Relaxed surfaces of IrPt7FO15 (P32)

Miller indices refer to the conventional cell with roughly a = 7.0 Å, c = 17.2 Å. A slab's termination, or an adsorbate's site, needn't be the most stable one. Unless it was free, the lattice is the bulk crystal's, which may come from another functional.

A (0001) slab (3 F, 3 Ir, 45 O and 21 Pt atoms), relaxed in r2SCAN with the first 30 atoms held:
72
Lattice="6.9703 0 0 -3.4852 6.0365 0 0 0 30.6551" pbc="T T F"
O 4.045 2.373 11.977
O -0.56 4.397 12.001
O 3.637 5.449 12.041
F 2.252 0.642 12.901
O -0.59 1.86 12.887
O 1.896 3.6 12.889
O 1.161 6.002 13.766
Pt 4.636 1.987 13.883
Ir 1.104 2.062 13.911
Pt -0.565 4.953 13.934
Pt 2.91 5.027 13.878
O 4.648 3.979 14.075
O 0.569 0.365 14.837
O 2.86 2.117 14.888
O 0.183 3.417 14.931
O 5.305 1.603 15.761
O 2.327 4.672 15.76
O -0.581 5.662 15.816
Pt 2.894 2.969 16.666
Pt -2.333 6.017 16.749
O 1.145 1.974 16.844
Pt -0.598 2.991 16.77
O 4.623 3.989 16.763
Pt 1.157 6.01 16.757
O 3.518 1.347 17.704
O 0.603 4.323 17.728
O 6.385 0.162 17.768
O -1.315 2.595 18.616
F 2.915 3.765 18.628
O -1.58 5.618 18.614
F 5.436 1.537 7.059
O 2.227 4.676 7.215
O -0.486 5.987 7.183
O 1.226 2.042 7.909
O -2.246 4.044 7.858
Pt 1.281 0.019 8.137
Pt -0.522 3.008 8.119
Pt 2.929 3.095 8.149
Ir 1.159 5.947 8.13
O 6.392 0.294 9.11
O 3.726 1.421 9.125
O 0.444 4.442 9.151
O -1.154 2.702 10.124
O 2.954 3.834 10.077
O -1.703 5.691 10.054
O 1.206 2.022 10.783
Pt 2.972 1.018 10.923
Pt -0.563 1.014 11.01
Pt 1.197 4.029 11.034
Pt -2.296 4.026 11.054
O 4.69 0.007 11.164
O 1.129 2.036 19.464
Pt 2.878 1.029 19.629
Pt 6.375 1.014 19.624
Ir -2.247 4.05 19.637
Pt 1.092 4.052 19.67
O 4.599 0.028 19.885
O 3.493 5.322 20.495
O 3.874 2.525 20.609
O -0.637 4.133 20.62
O 2.184 0.592 21.475
O -0.651 1.732 21.5
O 1.744 3.736 21.54
Pt 1.124 2.046 22.487
Pt 4.509 2.049 22.451
Pt -0.565 4.992 22.531
Pt 2.949 5.148 22.472
O 4.624 0.05 22.703
O 4.619 4.058 22.766
O 2.84 2.254 23.447
O 0.508 0.426 23.451
O 0.077 3.41 23.491

A (0001) slab (3 F, 3 Ir, 45 O and 21 Pt atoms), relaxed in r2SCAN with the first 30 atoms held:
72
Lattice="6.9703 0 0 -3.4852 6.0365 0 0 0 30.672" pbc="T T F"
O 6.37 0.31 11.964
O 3.707 1.418 12.015
O 0.435 4.487 12.058
O -1.128 2.702 12.943
O 2.93 3.793 12.888
O -1.724 5.716 12.887
Pt 2.952 1.021 13.793
Pt -0.559 1.008 13.875
O 1.204 2.01 13.889
Pt -2.298 4.034 13.883
Pt 1.194 4.023 13.897
O 4.688 0.004 13.971
O 4.045 2.373 14.831
O -0.56 4.397 14.855
O 3.637 5.449 14.895
O -0.59 1.86 15.741
O 1.896 3.6 15.742
F 2.252 0.642 15.755
O 1.161 6.002 16.62
Pt 4.636 1.987 16.737
Pt 2.91 5.027 16.732
Ir 1.104 2.062 16.765
Pt -0.565 4.953 16.788
O 4.648 3.979 16.929
O 0.569 0.365 17.691
O 2.86 2.117 17.742
O 0.183 3.417 17.785
O 5.305 1.603 18.615
O 2.327 4.672 18.614
O -0.581 5.662 18.67
O -0.568 1.94 7.06
O 2.147 0.707 7.162
O 1.756 3.724 7.176
Pt 4.685 2.152 7.92
O -2.355 4.149 7.854
O 4.613 0.142 7.953
Pt 1.122 2.1 8.131
Pt 2.819 5.045 8.148
Pt -0.662 5.212 8.155
O 0.437 0.437 9.138
O 2.956 2.329 9.053
O -0.007 3.484 9.137
O 2.125 4.615 10.05
O -0.537 5.992 10.051
F 5.364 1.61 10.161
O -2.288 4.063 10.744
Pt 1.162 0.036 10.99
Pt 2.945 3.031 10.978
Pt -0.526 3.084 11.052
Ir 1.166 5.98 11.06
O 1.204 2.055 11.221
Pt 2.894 2.97 19.525
Pt -0.602 2.996 19.638
O 4.629 3.99 19.596
Pt -2.328 6.016 19.615
Pt 1.154 6.008 19.583
O 1.154 1.979 19.855
O 3.574 1.362 20.523
O 6.368 0.191 20.574
O 0.584 4.351 20.56
O -1.267 2.622 21.528
F 2.879 3.818 21.465
O -1.587 5.66 21.513
Pt 6.423 0.943 22.469
Pt 2.92 1.157 22.473
Ir -2.259 4.071 22.555
Pt 0.988 4.091 22.566
O 1.12 2.056 22.727
O 4.596 0.057 22.79
O 3.857 2.587 23.443
O 3.599 5.383 23.409
O -0.687 4.196 23.555

A (10-11) slab (6 F, 6 Ir, 90 O and 42 Pt atoms), relaxed in r2SCAN with the first 54 atoms held:
144
Lattice="6.9703 0 0 3.4852 18.2105 0 0 0 24.9306" pbc="T T F"
O 6.415 17.23 10.911
Pt 1.194 0.048 11.029
Pt 4.672 0.038 11.014
O 6.41 1.075 10.993
Pt 2.91 3.055 11.021
Pt 4.637 6.091 11.039
Pt 8.128 6.096 11.048
Pt 2.899 9.125 11.021
Pt 6.373 9.138 10.999
O 2.883 11.127 11.001
Pt 8.095 12.101 10.961
Pt 4.626 12.181 11.007
Pt 6.417 15.202 11.016
Pt 2.963 15.266 10.987
Pt 6.406 3.083 11.109
O 6.389 5.094 11.064
O 6.378 13.17 11.05
O 2.9 7.113 11.205
O 1.896 1.648 12.039
O 2.327 4.713 11.98
O 5.391 7.719 12.034
O 8.092 8.986 12.012
O 5.706 10.782 11.987
F 8.773 13.815 12.004
O 4.686 15.056 12.01
O 9.328 16.92 11.959
O 4.648 2.893 12.075
O 4.045 0.382 12.895
O 7.154 3.515 12.89
O 3.517 9.474 12.922
O 8.113 11.527 12.887
O 3.918 12.604 12.855
O 7.192 15.619 12.862
O 4.689 17.584 12.926
O 4.623 5.432 12.957
O 7.573 6.454 12.962
O 6.38 1.07 13.681
O 6.39 13.21 13.687
Ir 1.104 2.103 13.829
F 2.915 7.118 13.787
Pt 6.375 11.197 13.848
Pt 6.437 17.165 13.826
Pt 4.636 2.052 13.891
Pt 2.894 5.003 13.887
Pt 6.372 5.109 13.901
Ir 4.719 8.165 13.853
Pt 8.057 8.187 13.861
Pt 2.892 11.173 13.851
Pt 4.647 14.198 13.859
Ir 8.118 14.202 13.947
O 9.855 15.204 13.891
Pt 9.897 17.238 13.866
O 2.86 3.043 14.102
O 6.352 9.167 14.078
O 4.684 1.266 7.2
O 7.418 2.374 7.165
O 3.535 5.522 7.201
O 8.1 7.29 7.238
O 3.923 8.508 7.238
O 7.076 11.553 7.232
O 4.657 13.466 7.172
O 7.435 14.548 7.189
O 3.69 17.614 7.191
O 2.857 3.067 7.876
O 2.916 15.228 7.889
O 6.245 4.995 7.979
F 6.401 9.137 8.042
O 2.836 11.207 7.95
O 6.352 17.184 7.993
Pt 6.413 0.949 8.115
Pt 3.003 1.021 8.174
Pt 1.053 3.927 8.168
Ir 4.439 4.182 8.163
Pt 6.474 6.936 8.202
Pt 2.853 7.11 8.192
Pt 4.459 10.107 8.176
Ir 8.13 10.293 8.189
Pt 2.981 13.249 8.153
Pt 6.363 13.181 8.157
Pt 8.068 16.107 8.173
Ir 4.587 16.262 8.204
O 1.222 0.795 9.141
O 5.17 11.792 9.117
O 8.143 12.974 9.137
O 8.746 17.805 9.117
F 5.686 2.711 9.153
O 1.808 5.638 9.185
O 4.666 6.786 9.161
O 2.167 8.797 9.162
O 5.651 14.832 9.17
O 7.351 10.594 9.942
O 3.638 1.467 10.048
O 4.634 9.291 10.039
O 3.959 16.66 9.987
O 1.161 3.317 10.113
O 4.096 4.386 10.051
O 7.064 7.501 10.074
O 3.463 13.548 10.119
O 8.172 15.484 10.07
F 2.23 0.645 14.693
O 5.311 3.698 14.842
O 1.141 4.829 14.848
O 5.6 6.703 14.85
O 8.678 9.859 14.784
O 4.618 10.976 14.798
O 5.26 15.868 14.762
O 8.165 16.979 14.821
O 9.082 12.748 14.863
O 0.553 2.466 15.702
O 8.06 7.363 15.698
O 3.938 8.599 15.659
O 4.624 13.462 15.726
O 7.451 14.68 15.721
O 3.644 17.638 15.722
O 4.603 1.278 15.802
O 3.538 5.405 15.758
O 6.956 11.527 15.763
Pt 6.431 1.074 16.735
Pt 4.702 4.01 16.742
Pt 1.201 4.182 16.733
Pt 2.879 7.13 16.698
Pt 6.278 7.119 16.69
Pt 8.155 10.096 16.695
Pt 4.62 10.163 16.698
Pt 2.824 13.227 16.69
Pt 6.425 13.29 16.694
Pt 4.744 16.198 16.709
Pt 8.204 16.373 16.753
Pt 2.866 1.129 16.947
O 6.347 9.12 16.908
O 2.942 15.246 16.912
O 2.916 3.12 17.034
O 6.387 5.11 16.977
O 2.884 11.17 16.973
O 6.429 17.326 16.975
O 5.786 2.687 17.701
O 1.837 5.765 17.686
O 4.594 6.937 17.669
O 2.238 8.751 17.653
F 5.365 11.811 17.747
O 8.121 13.024 17.664
O 5.772 14.869 17.69
O 8.931 17.882 17.728
O 1.148 0.923 17.809

A (10-10) slab (6 F, 6 Ir, 90 O and 42 Pt atoms), relaxed in r2SCAN with the first 52 atoms held:
144
Lattice="6.9703 0 0 0 17.1809 0 0 0 26.2086" pbc="T T F"
O 1.709 13.379 10.906
O 1.896 4.724 11.015
O 0.183 6.767 11.198
O 6.927 15.29 11.262
Pt 6.448 0.042 11.544
Pt 2.894 8.501 11.646
Pt 6.372 8.606 11.624
Pt 2.931 17.172 11.593
O 5.842 1.925 11.913
O 5.655 10.451 12.02
O 3.888 12.45 12.113
O 4.045 3.812 12.242
O 2.893 15.266 12.299
O 2.86 6.723 12.498
O 1.201 0.183 12.579
O 1.204 2.871 12.605
Ir 1.104 5.747 12.553
Pt 4.636 5.718 12.628
O 1.145 8.68 12.64
O 1.132 11.328 12.585
Pt 4.61 14.228 12.569
Pt 1.141 14.319 12.586
O 6.38 4.722 12.755
O 6.368 13.323 12.93
O 5.305 7.597 13.012
F 5.288 16.191 12.985
O 3.707 0.996 13.196
O 3.518 9.539 13.268
Pt 2.952 2.774 13.594
Pt 6.411 2.857 13.607
Pt 2.888 11.445 13.587
Pt 6.384 11.441 13.612
F 2.252 4.737 13.972
O 2.22 13.324 13.974
O 0.569 6.673 14.25
O 0.433 15.33 14.189
O 6.37 0.946 14.305
O 6.385 9.603 14.452
O 4.688 2.953 14.611
O 4.646 5.601 14.649
Pt 1.152 8.584 14.635
Pt 4.643 8.592 14.642
O 4.607 11.637 14.593
O 4.628 14.325 14.577
Pt 1.161 17.168 14.608
Ir 4.633 0.02 14.69
O 2.905 16.178 14.773
O 1.761 1.869 14.936
O 2.904 7.652 14.989
O 1.905 10.449 15.034
O 0.152 3.877 15.203
O 0.032 12.4 15.29
O 0.039 9.595 7.342
O 0.246 0.827 7.375
O 4.73 1.655 7.464
O 2.655 0.415 7.721
Pt 6.47 11.401 7.791
Pt 6.437 2.48 7.918
O 2.772 9.123 7.864
O 5.956 13.21 7.895
Pt 2.998 2.357 8.042
F 5.929 4.546 7.992
O 3.815 15.071 8.004
Pt 4.429 16.858 8.045
O 3.906 6.545 8.137
Pt 3.071 11.035 8.214
Pt 4.508 8.308 8.511
O 1.283 11.771 8.518
O 1.177 14.686 8.498
O 1.248 3.031 8.603
O 1.203 5.685 8.586
Pt 1.054 8.52 8.605
O 6.163 16.066 8.64
Ir 0.999 16.818 8.59
O 6.301 7.466 8.713
O 4.916 10.402 8.688
O 3.699 3.891 9.092
O 3.728 12.593 9.144
Pt 6.361 14.291 9.499
Pt 2.91 14.362 9.542
Pt 2.889 5.691 9.569
Pt 6.463 5.706 9.614
O 2.289 7.57 9.971
O 2.23 16.189 10.02
O 0.44 0.966 10.088
O 0.386 9.633 10.195
O 6.461 3.858 10.358
O 6.363 12.505 10.468
O 4.636 14.442 10.54
O 4.697 0.02 10.589
Pt 1.212 2.863 10.603
Pt 4.72 2.893 10.55
O 4.668 5.87 10.61
O 4.629 8.619 10.627
Pt 1.087 11.519 10.571
Ir 4.706 11.489 10.576
O 2.951 1.853 10.768
F 2.89 10.455 10.858
Pt 6.425 5.706 15.584
Pt 6.375 14.303 15.571
Pt 2.876 14.359 15.589
Pt 2.916 5.768 15.672
O 5.811 7.579 15.916
O 5.597 16.124 16.033
O 3.93 1.069 16.196
O 2.948 3.858 16.311
O 4.061 9.581 16.333
O 2.875 12.441 16.342
O 1.113 14.428 16.545
Pt 4.706 2.928 16.643
O 1.144 5.925 16.636
O 1.019 8.545 16.643
Pt 4.604 11.506 16.638
O 1.151 17.068 16.607
Pt 1.233 2.863 16.692
Ir 1.228 11.471 16.682
O 5.587 4.662 17.008
O 5.42 13.31 16.977
O 6.42 1.95 17.124
F 6.378 10.513 17.092
O 3.675 6.683 17.227
O 3.51 15.312 17.262
Pt 2.943 0.084 17.596
Pt 2.789 8.59 17.642
Pt 6.334 17.159 17.572
Pt 6.135 8.275 17.733
O 2.121 10.391 18.006
O 2.219 1.819 18.063
O 0.855 3.928 18.333
O 0.658 12.488 18.255
Pt 4.094 13.735 18.371
O 6.477 15.414 18.504
O 4.651 0.181 18.551
O 4.36 3.502 18.574
Ir 4.488 5.35 18.552
O 4.501 11.861 18.611
Pt 1.055 14.296 18.63
Pt 1.574 5.61 18.659
O 5.873 6.552 18.74
O 4.487 8.628 18.669
O 1.661 7.546 18.88
F 1.873 16.366 19.055
O 2.628 13.875 19.548
O 3.118 5.528 19.818

A (01-11) slab (6 F, 6 Ir, 90 O and 42 Pt atoms), relaxed in r2SCAN with the first 61 atoms held:
144
Lattice="6.9703 0 0 -3.4852 18.2105 0 0 0 27.2329" pbc="T T F"
O 2.93 4.509 11.504
O 2.86 9.644 11.477
O 2.17 1.531 11.7
O -1.665 10.638 11.673
O -2.363 14.974 11.825
O 4.677 2.544 11.932
Ir 1.104 8.74 11.853
Pt 4.636 8.738 11.933
Pt -0.593 17.831 11.891
Pt 2.89 17.848 11.874
O 4.045 6.812 12.2
O 0.032 15.924 12.229
O -0.59 7.841 12.383
O -0.585 13.009 12.366
O 5.842 4.922 12.516
O 1.905 13.999 12.634
O 4.623 0.04 12.794
Pt -0.522 3.024 12.792
Pt 2.931 2.992 12.855
O 1.204 6.045 12.855
Pt 1.152 12.107 12.876
Pt 4.643 12.117 12.88
O 0.569 10.176 13.147
O -0.043 1.107 13.166
O 2.867 16.408 13.323
F 2.252 8.258 13.527
O 2.904 11.345 13.519
O -1.776 17.396 13.464
O 1.201 3.5 13.721
Pt 2.952 6.281 13.82
Pt -0.559 6.363 13.805
Pt -2.398 15.507 13.767
Ir 1.234 15.486 13.774
O 4.646 9.298 13.878
O 3.707 4.472 14.034
O 4.088 13.593 14.15
O 2.893 1.428 14.152
F -0.57 14.627 14.378
F 5.288 2.528 14.494
O -1.158 11.62 14.472
Pt 1.141 0.629 14.737
O 4.688 6.787 14.72
Pt 4.61 0.538 14.751
Pt -0.575 9.727 14.761
Pt 2.92 9.804 14.813
O 1.138 12.793 14.785
O 0.403 16.92 14.911
O 0.152 7.854 14.972
O -0.6 4.791 15.097
O 1.761 5.871 15.386
O 2.883 18.014 15.392
O 2.17 15.003 15.486
Pt 1.161 3.987 15.701
O 1.163 10.26 15.685
Pt 2.887 13.131 15.723
O -2.353 16.018 15.728
Ir 4.633 4.045 15.767
Pt -0.592 13.04 15.779
O 0.433 2.115 15.915
O 3.668 11.255 15.932
O 2.925 8.165 15.978
O 4.671 4.023 7.421
F -1.005 6.305 7.793
O 1.159 7.612 8.188
Pt -0.574 4.296 8.269
O 0.137 2.526 8.367
Pt 3.061 4.315 8.376
O 2.556 17.045 8.475
F 1.359 0.379 8.648
O 2.505 9.704 8.728
O 1.223 4.845 9.035
Pt -0.464 7.791 9.127
Pt 2.833 7.904 9.131
O 4.691 10.921 9.085
Pt -2.698 16.613 9.094
O 2.756 2.545 9.197
O 3.649 5.997 9.233
O 3.837 14.782 9.285
O -0.857 15.8 9.355
Pt 0.957 16.39 9.487
O -1.023 13.026 9.631
Pt 4.526 1.867 9.939
O 5.317 3.79 9.881
O 1.182 14.309 9.868
Ir 1.04 1.948 9.954
O 4.666 8.261 9.976
Pt 3.059 11.046 10.014
O 3.755 0.03 10.069
Pt -0.614 11.253 10.072
O 0.178 9.293 10.225
O -0.596 6.157 10.332
O 6.302 1.057 10.432
O 1.912 7.244 10.824
O 2.302 16.33 10.84
O 1.201 11.621 10.895
Pt -0.591 14.42 10.91
O -2.324 17.536 10.909
Pt 1.17 5.375 10.967
Pt 4.656 5.384 10.955
Pt 2.905 14.423 10.952
O 0.578 3.427 11.19
O 3.672 12.588 11.153
O 2.916 3.176 16.182
O 2.264 0.134 16.311
O -1.628 9.341 16.512
O 4.561 1.297 16.641
O -2.346 13.564 16.625
Pt -0.54 16.464 16.606
O 3.94 5.556 16.738
Pt 1.229 7.419 16.732
Pt 4.704 7.467 16.692
Pt 2.903 16.447 16.652
O 0.085 14.554 16.924
O -0.589 11.618 17.162
O 1.875 12.691 17.439
O 5.52 3.394 17.503
O -0.532 6.791 17.507
O 1.167 16.955 17.502
Pt 6.289 1.518 17.641
Pt 2.759 1.601 17.604
O 1.047 4.469 17.63
Pt 1.279 10.745 17.604
Ir 4.574 10.921 17.646
O 3.534 17.883 17.834
O 0.666 8.923 17.889
O 3.001 15.006 18.07
Pt -0.791 5.046 18.327
O 2.275 6.793 18.292
O 2.971 10.155 18.26
O -1.504 16.182 18.321
Pt 2.865 4.911 18.424
Pt -2.126 14.175 18.557
O 1.078 1.625 18.701
Pt 1.211 14.332 18.663
O 3.183 3.067 18.858
O 4.425 12.252 18.888
Ir -1.82 17.985 19.057
O 4.577 5.287 19.278
O -0.493 13.655 19.336
O 5.409 1.101 19.361
Pt 1.468 17.479 19.738
O 1.126 15.596 20.041
F 3.482 17.045 20.176
O -0.386 17.894 20.157
